Relaxed structures: I4/mmm Y2BiO2(001) on Pm-3m TiTc(100)

5 cells of Y2BiO2(001) on 8 of TiTc(100), with [120] along [011]; the film is strained by +1.3% and +1.3% in the plane and −0.7% along its normal. The learned potential PET-MAD placed the film on the substrate, for up to three pairs of terminations. DFT then relaxed up to 6 Å on each side of the interface, with the rest of the substrate held and the rest of the film rigid, and the same atoms of each slab alone.

The interface (10 Bi, 20 O, 32 Tc, 32 Ti and 20 Y atoms), relaxed in r2SCAN+rVV10:
114
Lattice="6.1761 6.1761 0 -6.1761 6.1761 0 0 0 38.4" pbc="T T F"
Ti -3.079 3.086 7.684
Ti 0.009 3.086 7.684
Ti -6.168 6.174 7.684
Ti -3.079 6.174 7.684
Ti 0.009 6.174 7.684
Ti 3.097 6.174 7.684
Ti -3.079 9.262 7.684
Ti 0.009 9.262 7.684
Tc -1.538 1.543 8.97
Tc -4.626 4.631 8.97
Tc -1.538 4.631 8.97
Tc 1.551 4.631 8.97
Tc -4.626 7.719 8.97
Tc -1.537 7.719 8.97
Tc 1.55 7.719 8.97
Tc -1.538 10.807 8.97
Ti -3.083 3.089 10.607
Ti 0.005 3.089 10.607
Ti -6.172 6.177 10.607
Ti -3.083 6.177 10.607
Ti 0.005 6.177 10.607
Ti 3.093 6.177 10.607
Ti -3.083 9.265 10.607
Ti 0.004 9.265 10.607
Tc -1.541 1.544 12.099
Tc -4.629 4.632 12.099
Tc -1.541 4.632 12.099
Tc 1.547 4.632 12.099
Tc -4.629 7.72 12.099
Tc -1.541 7.72 12.099
Tc 1.547 7.72 12.099
Tc -1.541 10.808 12.099
Ti -0.006 0.006 13.615
Ti -0.006 6.176 13.62
Ti 3.082 6.178 13.641
Ti -3.088 3.095 13.7
Ti 0.005 3.104 13.674
Ti -3.095 6.172 13.655
Ti -3.086 9.261 13.675
Ti 0.005 9.268 13.668
Tc -1.565 1.588 15.187
Tc 1.541 1.573 15.201
Tc -1.546 4.621 15.225
Tc 1.568 4.612 15.234
Tc -1.541 7.72 15.209
Tc 1.556 7.728 15.226
Tc -1.562 10.773 15.205
Tc 1.528 10.812 15.235
Ti 6.077 6.265 16.529
Ti 0.073 6.143 16.585
Ti -3.077 6.144 16.657
Ti 3.104 6.147 16.684
Ti 0.013 9.189 16.732
Ti 0.013 3.097 16.806
Ti -3.063 9.245 16.811
Ti -3.114 3.159 16.863
Tc -1.568 7.374 18.204
Tc 4.498 7.802 18.216
Tc 1.666 7.427 18.309
Tc -4.644 7.494 18.262
Tc -1.325 10.843 18.276
Tc -1.306 4.843 18.401
Tc 1.039 11.279 18.383
Tc 1.424 4.874 18.459
Bi -3.465 3.547 19.855
Bi -2.919 8.964 19.933
Bi -0.064 2.817 20.049
Bi 3.66 6.054 20.25
Bi 0.03 6.661 20.407
Y 0.226 0.618 22.397
Y -2.175 5.476 22.407
Y 1.513 4.334 22.468
Y -0.986 9.224 22.453
Y 2.697 7.983 22.552
O -4.068 6.142 23.345
O -0.351 11.102 23.42
O 0.892 2.432 23.483
O -2.82 3.681 23.523
O 3.365 3.679 23.519
O -0.369 4.892 23.52
O -1.617 7.366 23.469
O 4.599 7.387 23.514
O 0.85 8.64 23.532
O 2.096 6.142 23.607
Y -0.957 3.053 24.631
Y 3.99 5.52 24.625
Y 0.217 6.761 24.636
Y -3.456 7.977 24.574
Y 1.491 10.512 24.582
Bi 0.255 0.586 26.736
Bi 1.49 4.292 26.736
Bi -2.216 5.527 26.736
Bi 2.725 7.997 26.736
Bi -0.98 9.233 26.736
Y -0.985 3.061 28.775
Y 3.956 5.532 28.775
Y 0.25 6.767 28.775
Y -3.456 8.002 28.775
Y 1.485 10.472 28.775
O 0.872 2.442 29.995
O -2.834 3.678 29.995
O 3.341 3.68 29.997
O -0.364 4.915 29.997
O 2.107 6.148 29.995
O -4.07 6.151 29.997
O -1.599 7.383 29.995
O 4.577 7.386 29.997
O 0.871 8.621 29.997
O -0.364 11.089 29.995
Y 0.253 0.592 30.929
Y 1.488 4.297 30.929
Y -2.217 5.532 30.929
Y 2.724 8.003 30.929
Y -0.982 9.238 30.929

The strained slab of I4/mmm Y2BiO2(001) alone (10 Bi, 20 O and 20 Y atoms), relaxed in r2SCAN+rVV10:
50
Lattice="6.1761 6.1761 0 -6.1761 6.1761 0 0 0 25.6" pbc="T T F"
Bi 3.577 5.04 7.236
Bi -0.754 3.426 7.296
Bi 0.672 6.169 7.307
Bi -3.714 4.116 7.425
Bi -3.019 8.176 7.472
Y -5.437 6.718 9.727
Y 3.09 7.923 9.761
Y -0.653 9.104 9.754
Y 1.862 4.193 9.896
Y -1.822 5.431 9.859
O 0.032 11.009 10.731
O 4.995 7.296 10.753
O 1.236 8.514 10.825
O 1.255 2.321 10.928
O -2.462 3.561 10.924
O -3.686 6.069 10.905
O 2.505 6.075 10.91
O -1.201 7.304 10.907
O -2.423 9.76 10.934
O 0.01 4.811 10.969
Y 4.397 5.468 11.894
Y 1.835 10.369 11.903
Y -0.616 2.929 11.969
Y 0.652 6.691 11.977
Y -3.052 7.907 11.994
Bi 1.871 4.203 14.155
Bi -1.835 5.438 14.155
Bi -5.54 6.673 14.155
Bi 3.106 7.908 14.155
Bi -0.599 9.143 14.155
Y -0.604 2.972 16.194
Y 4.337 5.442 16.194
Y 0.631 6.678 16.194
Y -3.075 7.913 16.194
Y 1.866 10.383 16.194
O 1.253 2.353 17.413
O -2.453 3.588 17.413
O 0.017 4.826 17.415
O -3.689 6.061 17.415
O 2.488 6.059 17.413
O -1.218 7.294 17.413
O 4.958 7.297 17.415
O 1.252 8.532 17.415
O -2.454 9.767 17.415
O 0.017 11 17.413
Y 1.869 4.208 18.347
Y -1.836 5.443 18.347
Y -5.542 6.678 18.347
Y 3.105 7.914 18.347
Y -0.601 9.149 18.347

The interface (10 Bi, 20 O, 32 Tc, 32 Ti and 20 Y atoms), relaxed in r2SCAN+rVV10:
114
Lattice="6.1761 6.1761 0 -6.1761 6.1761 0 0 0 38.4" pbc="T T F"
Ti -3.079 3.086 7.048
Ti 0.009 3.086 7.048
Ti -6.168 6.174 7.048
Ti -3.079 6.174 7.048
Ti 0.009 6.174 7.048
Ti 3.097 6.174 7.048
Ti -3.079 9.262 7.048
Ti 0.009 9.262 7.048
Tc -1.538 1.543 8.335
Tc -4.626 4.631 8.335
Tc -1.538 4.631 8.335
Tc 1.551 4.631 8.335
Tc -4.626 7.719 8.335
Tc -1.537 7.719 8.335
Tc 1.55 7.719 8.335
Tc -1.538 10.807 8.335
Ti -3.083 3.089 9.972
Ti 0.005 3.089 9.972
Ti -6.172 6.177 9.972
Ti -3.083 6.177 9.972
Ti 0.005 6.177 9.972
Ti 3.093 6.177 9.972
Ti -3.083 9.265 9.972
Ti 0.004 9.265 9.972
Tc -1.541 1.544 11.464
Tc -4.629 4.632 11.464
Tc -1.541 4.632 11.464
Tc 1.547 4.632 11.464
Tc -4.629 7.72 11.464
Tc -1.541 7.72 11.464
Tc 1.547 7.72 11.464
Tc -1.541 10.808 11.464
Ti -3.089 3.104 13.025
Ti 0.006 3.094 13.031
Ti 3.082 3.082 13.039
Ti -6.164 6.181 13.022
Ti -0.005 6.176 12.978
Ti 3.102 6.188 12.993
Ti 0 9.271 12.982
Ti -3.098 6.183 13.057
Tc 4.618 4.632 14.534
Tc 1.569 7.738 14.533
Tc 1.542 1.543 14.617
Tc -1.506 1.591 14.577
Tc -1.58 4.639 14.571
Tc 1.595 4.628 14.561
Tc -1.586 7.682 14.569
Tc 1.538 10.809 14.621
Ti 0.034 6.116 15.919
Ti -0.091 9.226 15.905
Ti 3.161 6.251 15.973
Ti -3.101 3.14 16.133
Ti 0.079 3.203 16.077
Ti 6.152 6.178 16.076
Ti -3.171 6.131 16.238
Ti -3.071 9.212 16.184
Tc 1.297 7.699 17.536
Tc -1.207 1.808 17.631
Tc 4.57 4.601 17.623
Tc -1.541 4.785 17.577
Tc -1.141 7.325 17.643
Tc 1.166 1.562 17.7
Tc 2.061 5.094 17.678
Tc 0.96 10.324 17.679
Y 0.221 3.925 20.168
Y -3.483 5.169 20.154
Y 5.153 6.358 20.247
Y -2.222 8.908 20.2
Y 1.442 7.632 20.383
O 2.076 3.308 21.241
O -1.636 4.546 21.242
O -2.878 7.021 21.225
O -0.388 2.081 21.271
O 0.817 5.75 21.338
O -5.329 5.782 21.267
O 3.325 7.003 21.339
O 2.094 9.517 21.317
O -0.418 8.265 21.359
O -1.627 10.71 21.353
Y -4.711 7.638 22.337
Y -2.22 2.711 22.371
Y 2.68 5.132 22.395
Y -1.057 6.382 22.366
Y 0.239 10.126 22.406
Bi 0.219 3.933 24.642
Bi -3.486 5.168 24.642
Bi 5.16 6.403 24.642
Bi 1.455 7.638 24.642
Bi -2.251 8.874 24.642
Y 1.445 1.465 26.836
Y -2.261 2.7 26.836
Y 2.68 5.171 26.836
Y -1.026 6.406 26.836
Y 0.209 10.112 26.836
O -0.407 2.083 27.908
O 2.065 3.319 27.907
O -1.641 4.554 27.907
O 4.534 4.553 27.908
O -5.347 5.789 27.907
O 0.829 5.788 27.908
O -2.877 7.023 27.908
O 3.3 7.024 27.907
O -0.406 8.259 27.907
O 2.064 9.494 27.908
Y 0.21 3.936 29
Y -3.496 5.171 29
Y 5.151 6.406 29
Y 1.445 7.641 29
Y -2.261 8.876 29
Bi 1.437 1.468 31.463
Bi -2.269 2.703 31.463
Bi 2.672 5.173 31.463
Bi -1.034 6.409 31.463
Bi 0.202 10.114 31.463

The strained slab of I4/mmm Y2BiO2(001) alone (10 Bi, 20 O and 20 Y atoms), relaxed in r2SCAN+rVV10:
50
Lattice="6.1761 6.1761 0 -6.1761 6.1761 0 0 0 25.6" pbc="T T F"
Y 0.2 4.086 7.284
Y -3.506 5.321 7.284
Y 5.141 6.556 7.284
Y 1.435 7.792 7.283
Y -2.271 9.027 7.284
O -0.418 2.233 8.221
O 2.053 3.468 8.221
O -1.653 4.703 8.221
O 4.523 4.703 8.222
O -5.359 5.938 8.221
O 0.817 5.939 8.221
O -2.888 7.174 8.221
O 3.288 7.173 8.222
O -0.418 8.409 8.221
O 2.053 9.644 8.222
Y 1.435 1.614 9.421
Y -2.271 2.85 9.422
Y 2.67 5.321 9.422
Y -1.035 6.556 9.421
Y 0.2 10.261 9.422
Bi 0.2 4.082 11.487
Bi -3.505 5.317 11.487
Bi 5.141 6.553 11.487
Bi 1.436 7.788 11.487
Bi -2.27 9.023 11.487
Y 1.426 1.614 13.681
Y -2.28 2.85 13.681
Y 2.661 5.32 13.681
Y -1.045 6.555 13.681
Y 0.19 10.261 13.681
O -0.426 2.232 14.753
O 2.046 3.468 14.752
O -1.66 4.703 14.752
O 4.515 4.702 14.753
O -5.366 5.938 14.752
O 0.81 5.938 14.753
O -2.896 7.173 14.753
O 3.281 7.174 14.752
O -0.425 8.409 14.752
O 2.045 9.643 14.753
Y 0.191 4.085 15.845
Y -3.515 5.32 15.845
Y 5.131 6.555 15.845
Y 1.426 7.791 15.845
Y -2.28 9.026 15.845
Bi 1.418 1.617 18.308
Bi -2.288 2.853 18.308
Bi 2.653 5.323 18.308
Bi -1.053 6.558 18.308
Bi 0.183 10.264 18.308

The interface (10 Bi, 20 O, 32 Tc, 32 Ti and 20 Y atoms), relaxed in r2SCAN+rVV10:
114
Lattice="6.1761 6.1761 0 -6.1761 6.1761 0 0 0 38.4" pbc="T T F"
Tc -1.542 1.546 7.565
Tc 1.546 1.546 7.565
Tc -4.63 4.633 7.565
Tc -1.542 4.634 7.565
Tc 1.546 4.634 7.565
Tc 4.634 4.634 7.565
Tc -1.542 7.722 7.565
Tc 1.546 7.722 7.565
Ti -3.084 3.09 8.911
Ti 0.004 3.09 8.911
Ti -6.172 6.178 8.911
Ti -3.084 6.178 8.911
Ti 0.004 6.178 8.911
Ti 3.092 6.178 8.911
Ti -3.084 9.266 8.911
Ti 0.004 9.266 8.911
Tc -1.542 1.545 10.452
Tc -4.63 4.633 10.452
Tc -1.542 4.633 10.452
Tc 1.546 4.633 10.452
Tc -4.63 7.721 10.452
Tc -1.542 7.721 10.452
Tc 1.546 7.721 10.452
Tc -1.542 10.809 10.452
Ti -0.001 3.088 12.021
Ti 3.087 3.088 12.021
Ti -3.089 6.176 12.021
Ti -0.001 6.176 12.021
Ti 3.087 6.176 12.021
Ti 6.175 6.176 12.021
Ti -0.001 9.264 12.021
Ti 3.087 9.264 12.021
Tc -1.55 4.637 13.522
Tc 1.547 4.638 13.521
Tc -4.628 7.717 13.521
Tc 4.627 7.716 13.522
Tc -1.538 7.728 13.572
Tc 1.537 7.728 13.573
Tc -1.538 10.803 13.572
Tc 1.537 10.803 13.573
Ti -0.001 3.091 14.944
Ti -3.09 6.178 15.049
Ti 3.086 6.179 15.048
Ti -0.003 6.216 15.089
Ti -3.052 9.27 15.085
Ti 3.051 9.264 15.093
Ti 0.002 12.319 15.09
Ti 0.001 9.267 15.178
Tc -1.563 4.633 16.584
Tc 1.543 4.655 16.582
Tc -4.613 7.724 16.582
Tc 4.634 7.705 16.585
Tc -1.535 7.739 16.763
Tc 1.528 7.734 16.768
Tc -1.527 10.803 16.762
Tc 1.535 10.795 16.768
Ti 0.01 3.093 17.785
Ti -3.088 6.181 17.985
Ti 3.089 6.178 17.985
Ti 0.037 0.208 18.127
Ti -2.872 3.053 18.135
Ti 2.9 3.132 18.115
Ti -0.042 5.979 18.123
Ti 0.001 9.269 18.229
Bi -4.268 4.718 20.024
Bi 4.545 5.01 20.03
Bi 1.619 7.354 20.021
Bi -1.923 7.645 20.027
Bi -0.042 3.085 20.439
Y 2.415 4.291 22.34
Y -1.225 5.525 22.346
Y -5 6.828 22.344
Y -0.021 9.265 22.303
Y 3.717 8.066 22.351
O -3.112 6.178 23.342
O 3.066 6.176 23.343
O -0.653 1.226 23.448
O 1.841 2.458 23.439
O -1.885 3.722 23.449
O 0.61 4.952 23.441
O -0.608 7.399 23.388
O 1.844 8.68 23.39
O -1.889 9.851 23.386
O 0.563 11.131 23.387
Y -0.02 3.09 24.524
Y -3.752 4.351 24.488
Y 4.893 5.535 24.486
Y 1.238 6.817 24.486
Y -2.47 8.006 24.485
Bi 2.448 4.325 26.659
Bi -1.258 5.56 26.659
Bi -4.963 6.795 26.659
Bi 3.683 8.03 26.659
Bi -0.022 9.266 26.659
Y -0.027 3.094 28.698
Y -3.733 4.329 28.698
Y 4.914 5.564 28.698
Y 1.208 6.8 28.698
Y -2.498 8.035 28.698
O -0.641 1.243 29.92
O 1.83 2.475 29.918
O -1.876 3.711 29.918
O 0.594 4.948 29.92
O -3.112 6.184 29.92
O 3.065 6.181 29.918
O -0.641 7.416 29.918
O 1.829 8.654 29.92
O -1.877 9.889 29.92
O 0.594 11.122 29.918
Y 2.446 4.33 30.852
Y -1.259 5.565 30.852
Y -4.965 6.801 30.852
Y 3.682 8.036 30.852
Y -0.024 9.271 30.852
